Relaxed point defects in In8SeS5Cl6 (Cm)

Each is one defect in a periodic cell, named by the atoms that it adds and removes. Nearby atoms may have rearranged, and its site needn't be the most stable one. Unless it was free, the lattice is the bulk crystal's, which may come from another functional.

One S vacancy (Cl18In24S14Se3), relaxed in r2SCAN+rVV10:
59
Lattice="-9.9606 -5.7588 -0.0304 -9.9606 5.7588 -0.0304 -0.0443 0 -14.184" pbc="T T T"
Cl -11.237 -3.664 -12.804
Cl -14.563 -2.091 -12.811
Cl -7.911 -2.078 -12.81
Cl -17.62 -0.001 -12.847
Cl -10.959 0.006 -12.814
Cl -4.345 0.001 -12.802
Cl -14.579 2.136 -12.776
Cl -7.909 2.077 -12.815
Cl -11.228 3.675 -12.814
Se -8.763 -0.055 -9.828
Se -2.269 -0.052 -9.791
Se -15.487 0.067 -9.842
S -8.776 -3.793 -9.652
S -12.177 -1.924 -9.683
S -12.255 1.968 -9.678
S -8.861 3.832 -9.748
S -5.541 1.834 -9.634
In -19.875 -0.006 -8.558
In -9.979 1.933 -8.55
In -13.294 -3.827 -8.474
In -6.51 -3.586 -8.501
In -9.976 -1.935 -8.462
In -3.615 -1.943 -8.498
In -6.464 -0.272 -8.515
In -13.257 -0.001 -8.481
In -6.666 3.811 -8.522
In -16.599 -1.922 -5.762
In -9.983 1.912 -5.758
In -9.97 -5.741 -5.745
In -13.298 -3.837 -5.68
In -6.631 -3.802 -5.676
In -9.964 -1.923 -5.668
In -3.356 -1.92 -5.676
In -13.297 0.013 -5.692
In -6.624 -0.039 -5.702
S -17.716 -0.003 -4.582
S -7.759 1.903 -4.574
S -11.063 3.846 -4.564
S -11.073 -3.856 -4.498
S -14.411 -1.907 -4.51
S -7.762 -1.907 -4.451
S -11.073 0.015 -4.513
S -14.394 1.912 -4.47
S -4.435 0.004 -4.449
Cl -12.116 -2.07 -1.455
Cl -15.687 0.008 -1.455
Cl -9.063 -0.001 -1.451
Cl -8.783 3.676 -1.463
Cl -8.797 -3.685 -1.44
Cl -5.467 -2.078 -1.43
Cl -2.408 0.008 -1.413
Cl -12.119 2.079 -1.45
Cl -5.464 2.084 -1.439
In -6.67 -3.839 -0.029
In -9.992 -1.915 -0.043
In -3.345 -1.912 -0.017
In -9.986 1.921 -0.049
In -3.349 1.925 -0.016
In -6.668 3.841 -0.036

One S vacancy (Cl18In24S14Se3, charge +2), relaxed in r2SCAN+rVV10:
59
Lattice="-9.9606 -5.7588 -0.0304 -9.9606 5.7588 -0.0304 -0.0443 0 -14.184" pbc="T T T"
Cl -17.615 -0.002 -12.851
Cl -11.242 -3.661 -12.814
Cl -14.561 -2.082 -12.829
Cl -7.92 -2.08 -12.814
Cl -10.954 0.008 -12.818
Cl -4.341 0.012 -12.813
Cl -14.583 2.146 -12.779
Cl -7.903 2.075 -12.829
Cl -11.225 3.674 -12.817
Se -8.759 -0.061 -9.896
Se -2.293 -0.053 -9.872
Se -15.47 0.097 -9.929
S -8.858 3.837 -9.795
S -8.835 -3.834 -9.708
S -12.179 -1.92 -9.704
S -5.539 1.893 -9.711
S -12.194 1.954 -9.719
In -16.623 -1.9 -8.61
In -9.934 1.926 -8.579
In -9.963 5.725 -8.573
In -13.291 -3.824 -8.503
In -9.978 -1.936 -8.487
In -13.247 0.006 -8.505
In -6.741 0.243 -8.311
In -16.76 1.684 -8.343
In -12.991 3.818 -8.295
In -16.584 -1.914 -5.799
In -9.979 1.907 -5.765
In -13.285 -3.823 -5.71
In -9.994 -1.924 -5.695
In -13.281 -0.018 -5.721
In -0.032 -0.001 -5.734
In -6.649 -3.813 -5.498
In -6.628 -0.02 -5.508
In -13.314 3.826 -5.487
S -17.742 -0.043 -4.581
S -7.769 1.959 -4.552
S -11.071 -3.866 -4.529
S -14.413 -1.913 -4.539
S -11.072 0.016 -4.534
S -11.033 3.83 -4.522
S -7.796 -1.906 -4.425
S -4.418 0.036 -4.407
S -14.388 1.862 -4.438
Cl -8.793 -3.683 -1.455
Cl -12.111 -2.072 -1.479
Cl -15.696 0.014 -1.475
Cl -9.07 0.002 -1.471
Cl -12.122 2.079 -1.458
Cl -5.46 2.092 -1.463
Cl -8.789 3.683 -1.472
Cl -5.465 -2.076 -1.441
Cl -2.406 0.003 -1.431
In -9.995 -1.914 -0.058
In -9.983 1.923 -0.059
In -6.67 3.843 -0.053
In -6.673 -3.838 -0.035
In -3.339 -1.909 -0.022
In -3.346 1.929 -0.039

One S vacancy (Cl18In24S14Se3, charge -2), loosely relaxed in r2SCAN+rVV10:
59
Lattice="-9.9606 -5.7588 -0.0304 -9.9606 5.7588 -0.0304 -0.0443 0 -14.184" pbc="T T T"
In -6.717 -3.837 -14.195
In -10.039 -1.918 -14.189
In -3.397 -1.912 -14.191
Cl -11.244 -3.682 -12.783
Cl -14.549 -2.069 -12.832
Cl -7.893 -2.078 -12.779
Cl -17.626 -0.004 -12.836
Cl -10.967 0.014 -12.786
Cl -4.375 -0.007 -12.79
Cl -14.573 2.121 -12.764
Cl -7.895 2.098 -12.794
Cl -11.23 3.708 -12.82
Se -15.433 -0.127 -9.892
Se -2.22 -0.056 -9.785
Se -8.659 -0.003 -9.802
S -12.034 -1.894 -9.654
S -12.234 2.016 -9.701
S -5.489 2.076 -9.689
S -8.848 3.851 -9.681
S -8.646 -3.81 -9.587
In -3.925 -1.945 -8.582
In -6.215 -0.133 -8.624
In -9.989 1.925 -8.552
In -13.247 -3.8 -8.542
In -19.868 0.034 -8.53
In -13.214 0.035 -8.536
In -16.228 2.032 -8.531
In -16.633 -1.914 -8.443
In -9.815 -1.914 -8.448
In -3.452 -1.929 -5.798
In -6.727 -0.016 -5.798
In -9.935 -1.928 -5.658
In -13.342 0.028 -5.741
In -16.701 1.845 -5.715
In -9.995 1.915 -5.749
In -3.375 1.901 -5.713
In -9.984 5.75 -5.706
In -6.724 3.835 -5.624
S -11.166 3.827 -4.598
S -11.111 -3.852 -4.519
S -14.425 -1.916 -4.536
S -11.111 0.003 -4.537
S -4.495 0.015 -4.506
S -14.437 1.899 -4.491
S -7.821 1.896 -4.474
S -7.758 -1.925 -4.42
S -17.809 -0.065 -4.397
Cl -8.806 -3.714 -1.404
Cl -12.11 -2.071 -1.444
Cl -5.483 -2.073 -1.418
Cl -15.662 0.014 -1.435
Cl -9.049 -0.013 -1.427
Cl -2.424 -0.001 -1.421
Cl -12.134 2.075 -1.442
Cl -5.492 2.083 -1.444
Cl -8.792 3.701 -1.447
In -9.987 1.923 -0.036
In -3.357 1.919 -0.013
In -6.669 3.846 -0.033

One S vacancy (Cl18In24S14Se3, charge -1, atomic moments summing to 0.6 μB), relaxed in r2SCAN+rVV10:
59
Lattice="-9.9606 -5.7588 -0.0304 -9.9606 5.7588 -0.0304 -0.0443 0 -14.184" pbc="T T T"
In -6.724 -3.834 -14.198
In -10.045 -1.911 -14.197
In -3.398 -1.91 -14.192
Cl -11.245 -3.67 -12.793
Cl -14.554 -2.078 -12.825
Cl -7.914 -2.074 -12.788
Cl -17.628 0.001 -12.837
Cl -10.969 0.012 -12.793
Cl -4.356 0.004 -12.793
Cl -14.584 2.137 -12.764
Cl -7.912 2.088 -12.8
Cl -11.231 3.692 -12.814
Se -15.447 -0.068 -9.873
Se -2.255 -0.07 -9.774
Se -8.689 -0.022 -9.8
S -12.08 -1.919 -9.672
S -12.24 1.988 -9.687
S -5.5 1.987 -9.669
S -8.855 3.843 -9.706
S -8.689 -3.809 -9.616
In -3.818 -1.96 -8.561
In -6.304 -0.169 -8.564
In -13.261 -3.811 -8.507
In -9.869 -1.929 -8.458
In -19.874 0.017 -8.542
In -13.22 0.004 -8.516
In -9.985 1.93 -8.547
In -16.31 2.08 -8.547
In -6.669 3.828 -8.456
In -3.408 -1.928 -5.759
In -9.991 1.918 -5.751
In -9.95 -1.927 -5.67
In -13.321 0.015 -5.726
In -6.678 -0.013 -5.75
In -0.019 0.001 -5.693
In -16.643 1.899 -5.723
In -3.354 1.91 -5.682
In -6.692 3.837 -5.667
S -11.126 3.838 -4.582
S -11.09 -3.853 -4.51
S -14.421 -1.912 -4.526
S -17.765 -0.025 -4.484
S -11.093 0.007 -4.531
S -4.464 0.006 -4.484
S -14.414 1.901 -4.489
S -7.798 1.904 -4.507
S -7.756 -1.916 -4.449
Cl -8.806 -3.681 -1.419
Cl -12.117 -2.067 -1.44
Cl -5.478 -2.077 -1.418
Cl -15.687 0.015 -1.44
Cl -9.069 -0.001 -1.43
Cl -2.422 0.008 -1.412
Cl -12.127 2.078 -1.436
Cl -5.479 2.086 -1.435
Cl -8.797 3.684 -1.446
In -9.992 1.924 -0.033
In -3.357 1.924 -0.013
In -6.674 3.846 -0.028

One S vacancy (Cl18In24S14Se3, charge +1, atomic moments summing to 0.5 μB), relaxed in r2SCAN+rVV10:
59
Lattice="-9.9606 -5.7588 -0.0304 -9.9606 5.7588 -0.0304 -0.0443 0 -14.184" pbc="T T T"
Cl -11.238 -3.674 -12.814
Cl -14.567 -2.092 -12.814
Cl -7.917 -2.078 -12.813
Cl -17.624 0.001 -12.848
Cl -10.963 0.008 -12.816
Cl -4.347 0.001 -12.806
Cl -14.585 2.141 -12.78
Cl -7.911 2.078 -12.817
Cl -11.23 3.675 -12.818
Se -8.757 -0.053 -9.85
Se -15.475 0.077 -9.877
Se -2.277 -0.054 -9.813
S -8.852 3.834 -9.768
S -8.788 -3.805 -9.666
S -12.167 -1.929 -9.717
S -5.535 1.853 -9.658
S -12.23 1.965 -9.679
In -19.884 -0.02 -8.58
In -9.954 1.937 -8.56
In -13.284 -3.817 -8.494
In -9.977 -1.933 -8.481
In -13.242 -0.013 -8.506
In -6.663 3.831 -8.546
In -6.587 -3.726 -8.443
In -3.447 -1.944 -8.413
In -6.548 -0.103 -8.435
In -9.983 -5.744 -5.761
In -16.587 -1.918 -5.782
In -9.982 1.905 -5.765
In -13.282 -3.819 -5.698
In -9.99 -1.925 -5.686
In -13.283 -0.018 -5.718
In -6.642 -3.822 -5.596
In -6.629 -0.021 -5.601
In -13.308 3.831 -5.604
S -17.731 -0.024 -4.582
S -7.766 1.933 -4.561
S -11.049 3.839 -4.553
S -11.07 -3.862 -4.502
S -14.412 -1.91 -4.516
S -7.774 -1.912 -4.46
S -11.073 0.015 -4.517
S -14.389 1.886 -4.475
S -4.424 0.018 -4.444
Cl -12.121 -2.069 -1.457
Cl -15.695 0.009 -1.461
Cl -9.067 0 -1.456
Cl -12.12 2.081 -1.456
Cl -8.786 3.677 -1.468
Cl -8.798 -3.679 -1.45
Cl -5.467 -2.084 -1.441
Cl -2.416 0.006 -1.425
Cl -5.47 2.085 -1.443
In -9.986 1.922 -0.053
In -6.677 -3.838 -0.032
In -9.999 -1.915 -0.046
In -3.345 -1.911 -0.02
In -3.353 1.923 -0.021
In -6.673 3.843 -0.038

One S vacancy (Cl18In24S14Se3, charge +2), relaxed in HSE06:
59
Lattice="-9.9606 -5.7588 -0.0304 -9.9606 5.7588 -0.0304 -0.0443 0 -14.184" pbc="T T T"
Cl -17.593 -0.001 -12.857
Cl -11.251 -3.651 -12.829
Cl -14.574 -2.094 -12.837
Cl -7.928 -2.093 -12.819
Cl -10.937 0.007 -12.827
Cl -4.318 0.012 -12.815
Cl -7.913 2.09 -12.842
Cl -14.596 2.158 -12.785
Cl -11.236 3.663 -12.831
Se -8.776 -0.062 -9.861
Se -15.483 0.096 -9.898
Se -2.297 -0.042 -9.832
S -8.843 3.845 -9.76
S -8.832 -3.845 -9.685
S -12.164 -1.913 -9.674
S -12.188 1.933 -9.689
S -5.531 1.89 -9.685
In -16.611 -1.908 -8.598
In -9.927 1.935 -8.571
In -9.962 5.724 -8.564
In -13.287 -3.809 -8.496
In -9.967 -1.95 -8.477
In -13.26 -0.004 -8.5
In -6.764 0.273 -8.297
In -16.773 1.667 -8.325
In -12.96 3.808 -8.284
In -16.58 -1.901 -5.808
In -9.976 1.89 -5.776
In -13.274 -3.826 -5.72
In -10 -1.915 -5.704
In -13.283 -0.021 -5.731
In -0.039 0.007 -5.745
In -6.648 -3.824 -5.501
In -3.349 -1.927 -5.465
In -6.633 -0.018 -5.51
S -11.065 -3.857 -4.555
S -14.407 -1.921 -4.574
S -17.757 -0.044 -4.606
S -11.081 0.014 -4.553
S -7.764 1.97 -4.589
S -11.023 3.823 -4.567
S -7.798 -1.913 -4.463
S -14.382 1.866 -4.475
S -4.419 0.039 -4.44
Cl -12.102 -2.086 -1.469
Cl -15.709 0.018 -1.463
Cl -9.085 0.002 -1.461
Cl -12.118 2.094 -1.45
Cl -5.456 2.107 -1.456
Cl -8.782 3.666 -1.466
Cl -8.787 -3.665 -1.449
Cl -5.46 -2.093 -1.436
Cl -2.425 0.004 -1.415
In -9.996 -1.913 -0.058
In -9.987 1.923 -0.061
In -6.672 3.845 -0.055
In -6.677 -3.836 -0.035
In -3.346 -1.911 -0.021
In -3.352 1.933 -0.038

One S vacancy (Cl18In24S14Se3, charge +1, atomic moments summing to 0.5 μB), relaxed in HSE06:
59
Lattice="-9.9606 -5.7588 -0.0304 -9.9606 5.7588 -0.0304 -0.0443 0 -14.184" pbc="T T T"
Cl -17.6 0 -12.855
Cl -11.248 -3.66 -12.825
Cl -14.577 -2.099 -12.825
Cl -7.927 -2.091 -12.819
Cl -10.946 0.005 -12.823
Cl -4.326 0.002 -12.812
Cl -7.922 2.092 -12.83
Cl -14.597 2.151 -12.786
Cl -11.24 3.663 -12.829
Se -15.491 0.074 -9.852
Se -8.769 -0.055 -9.811
Se -2.285 -0.051 -9.782
S -12.162 -1.916 -9.666
S -12.22 1.956 -9.655
S -8.842 3.849 -9.727
S -8.778 -3.822 -9.645
S -5.525 1.853 -9.635
In -19.896 -0.013 -8.57
In -13.281 -3.814 -8.484
In -9.963 -1.954 -8.471
In -13.26 -0.003 -8.498
In -9.948 1.946 -8.549
In -6.649 3.824 -8.534
In -6.601 -3.764 -8.416
In -3.398 -1.95 -8.391
In -6.574 -0.062 -8.411
In -9.987 -5.744 -5.772
In -16.586 -1.909 -5.792
In -9.979 1.892 -5.775
In -13.272 -3.817 -5.713
In -10.001 -1.912 -5.701
In -13.278 -0.03 -5.73
In -6.634 -3.82 -5.598
In -3.355 -1.922 -5.58
In -6.631 -0.029 -5.601
S -14.41 -1.919 -4.552
S -17.735 -0.017 -4.615
S -7.759 1.936 -4.599
S -11.05 3.83 -4.596
S -11.061 -3.855 -4.54
S -7.789 -1.92 -4.496
S -11.079 0.017 -4.538
S -4.423 0.031 -4.477
S -14.376 1.877 -4.515
Cl -12.113 -2.083 -1.451
Cl -15.708 0.012 -1.451
Cl -8.782 3.662 -1.457
Cl -8.791 -3.663 -1.443
Cl -5.46 -2.1 -1.435
Cl -9.084 0 -1.449
Cl -2.436 0.006 -1.41
Cl -12.117 2.094 -1.449
Cl -5.462 2.1 -1.439
In -9.992 1.92 -0.054
In -6.679 -3.836 -0.032
In -10.001 -1.914 -0.047
In -3.35 -1.915 -0.019
In -3.357 1.928 -0.021
In -6.674 3.842 -0.041

One S vacancy (Cl18In24S14Se3), relaxed in HSE06:
59
Lattice="-9.9606 -5.7588 -0.0304 -9.9606 5.7588 -0.0304 -0.0443 0 -14.184" pbc="T T T"
Cl -17.6 -0.001 -12.855
Cl -11.245 -3.656 -12.821
Cl -14.572 -2.097 -12.825
Cl -7.918 -2.089 -12.818
Cl -10.95 0.006 -12.828
Cl -4.327 0.001 -12.81
Cl -14.588 2.143 -12.789
Cl -7.917 2.089 -12.83
Cl -11.236 3.666 -12.83
Se -8.761 -0.056 -9.785
Se -2.289 -0.054 -9.751
Se -15.507 0.076 -9.81
S -8.844 3.848 -9.701
S -8.758 -3.803 -9.637
S -12.166 -1.916 -9.641
S -5.534 1.821 -9.613
S -12.251 1.965 -9.644
In -19.886 0.009 -8.554
In -13.296 -3.819 -8.465
In -6.509 -3.582 -8.493
In -9.958 -1.953 -8.455
In -3.613 -1.95 -8.487
In -6.463 -0.269 -8.503
In -13.27 0.003 -8.476
In -9.973 1.941 -8.54
In -6.641 3.801 -8.511
In -9.973 -5.752 -5.751
In -16.607 -1.91 -5.766
In -9.976 1.908 -5.762
In -6.62 -3.802 -5.689
In -9.972 -1.91 -5.68
In -3.368 -1.913 -5.686
In -6.626 -0.05 -5.709
In -13.298 0.005 -5.706
In -3.328 1.914 -5.661
S -14.412 -1.917 -4.551
S -17.718 0.013 -4.608
S -7.749 1.901 -4.606
S -11.076 3.836 -4.598
S -11.061 -3.855 -4.535
S -7.77 -1.92 -4.488
S -11.082 0.022 -4.536
S -4.44 0.01 -4.475
S -14.381 1.909 -4.505
Cl -8.793 -3.671 -1.428
Cl -12.11 -2.08 -1.441
Cl -5.462 -2.092 -1.421
Cl -15.7 0.011 -1.441
Cl -9.076 0 -1.439
Cl -2.424 0.008 -1.396
Cl -12.115 2.091 -1.439
Cl -5.461 2.097 -1.429
Cl -8.779 3.664 -1.45
In -9.989 1.92 -0.05
In -6.674 -3.837 -0.029
In -9.993 -1.914 -0.041
In -3.349 -1.914 -0.017
In -3.354 1.927 -0.015
In -6.67 3.842 -0.037

One S vacancy (Cl18In24S14Se3, charge -1, atomic moments summing to 0.6 μB), relaxed in HSE06:
59
Lattice="-9.9606 -5.7588 -0.0304 -9.9606 5.7588 -0.0304 -0.0443 0 -14.184" pbc="T T T"
In -6.725 -3.832 -14.2
In -10.048 -1.91 -14.201
In -3.401 -1.913 -14.192
Cl -11.251 -3.66 -12.814
Cl -14.563 -2.087 -12.837
Cl -7.924 -2.086 -12.801
Cl -17.607 0.002 -12.847
Cl -10.953 0.012 -12.807
Cl -4.336 0.006 -12.805
Cl -14.593 2.145 -12.776
Cl -7.921 2.098 -12.816
Cl -11.242 3.678 -12.825
Se -15.467 -0.061 -9.844
Se -8.69 -0.022 -9.758
Se -2.271 -0.074 -9.736
S -8.839 3.856 -9.668
S -8.675 -3.826 -9.598
S -12.062 -1.913 -9.634
S -12.238 1.984 -9.645
S -5.497 1.977 -9.64
In -13.256 -3.805 -8.502
In -3.831 -1.963 -8.549
In -6.304 -0.168 -8.549
In -19.883 0.023 -8.538
In -13.233 0 -8.514
In -9.978 1.941 -8.535
In -16.308 2.079 -8.538
In -9.85 -1.948 -8.449
In -6.653 3.819 -8.441
In -3.418 -1.922 -5.771
In -6.673 -0.013 -5.752
In -9.995 1.906 -5.753
In -9.95 -1.916 -5.678
In -13.324 0.023 -5.736
In -0.025 0.002 -5.7
In -16.632 1.898 -5.733
In -3.359 1.897 -5.693
In -6.689 3.844 -5.671
S -14.409 -1.915 -4.564
S -11.133 3.833 -4.62
S -11.093 -3.844 -4.546
S -7.752 -1.921 -4.485
S -17.767 -0.016 -4.515
S -11.105 0.003 -4.549
S -4.465 0.003 -4.499
S -14.407 1.906 -4.513
S -7.796 1.907 -4.538
Cl -8.801 -3.666 -1.409
Cl -12.109 -2.08 -1.437
Cl -5.469 -2.092 -1.412
Cl -15.703 0.016 -1.429
Cl -9.086 0.002 -1.42
Cl -2.441 0.009 -1.396
Cl -12.122 2.089 -1.427
Cl -5.473 2.098 -1.426
Cl -8.791 3.672 -1.432
In -9.997 1.925 -0.034
In -3.359 1.93 -0.015
In -6.675 3.846 -0.029

One S vacancy (Cl18In24S14Se3, charge -2), relaxed in HSE06:
59
Lattice="-9.9606 -5.7588 -0.0304 -9.9606 5.7588 -0.0304 -0.0443 0 -14.184" pbc="T T T"
In -6.721 -3.834 -14.192
In -10.046 -1.913 -14.194
In -3.399 -1.914 -14.189
In -10.038 1.922 -14.212
Cl -14.55 -2.088 -12.85
Cl -11.253 -3.658 -12.808
Cl -7.921 -2.091 -12.792
Cl -17.601 -0.002 -12.843
Cl -10.949 0.012 -12.801
Cl -4.333 0.005 -12.802
Cl -14.586 2.143 -12.772
Cl -7.917 2.103 -12.808
Cl -11.24 3.682 -12.827
Se -15.439 -0.144 -9.862
Se -2.211 -0.068 -9.761
Se -8.643 0.001 -9.761
S -12.215 2.017 -9.669
S -5.481 2.095 -9.672
S -8.631 -3.819 -9.568
S -12.011 -1.896 -9.614
S -8.839 3.85 -9.639
In -3.975 -1.951 -8.577
In -6.182 -0.112 -8.615
In -13.238 -3.816 -8.548
In -19.867 0.044 -8.531
In -13.209 0.039 -8.544
In -9.983 1.922 -8.538
In -16.206 2.019 -8.531
In -9.786 -1.923 -8.442
In -6.666 3.838 -8.39
In -3.476 -1.924 -5.815
In -13.35 0.04 -5.761
In -6.731 -0.007 -5.803
In -9.932 -1.93 -5.669
In -16.71 1.838 -5.732
In -9.997 1.915 -5.748
In -3.384 1.887 -5.73
In -9.983 5.749 -5.716
In -6.729 3.834 -5.616
S -11.119 -3.852 -4.557
S -14.416 -1.915 -4.577
S -11.12 -0.003 -4.571
S -11.183 3.832 -4.64
S -4.496 0.016 -4.516
S -14.444 1.897 -4.516
S -7.829 1.9 -4.48
S -7.758 -1.928 -4.447
S -17.814 -0.066 -4.412
Cl -8.801 -3.676 -1.395
Cl -12.1 -2.086 -1.44
Cl -5.468 -2.094 -1.405
Cl -15.695 0.015 -1.423
Cl -9.082 -0.003 -1.413
Cl -2.446 0.007 -1.403
Cl -12.118 2.087 -1.424
Cl -5.474 2.099 -1.43
Cl -8.797 3.673 -1.421
In -3.356 1.925 -0.018
In -6.673 3.842 -0.029
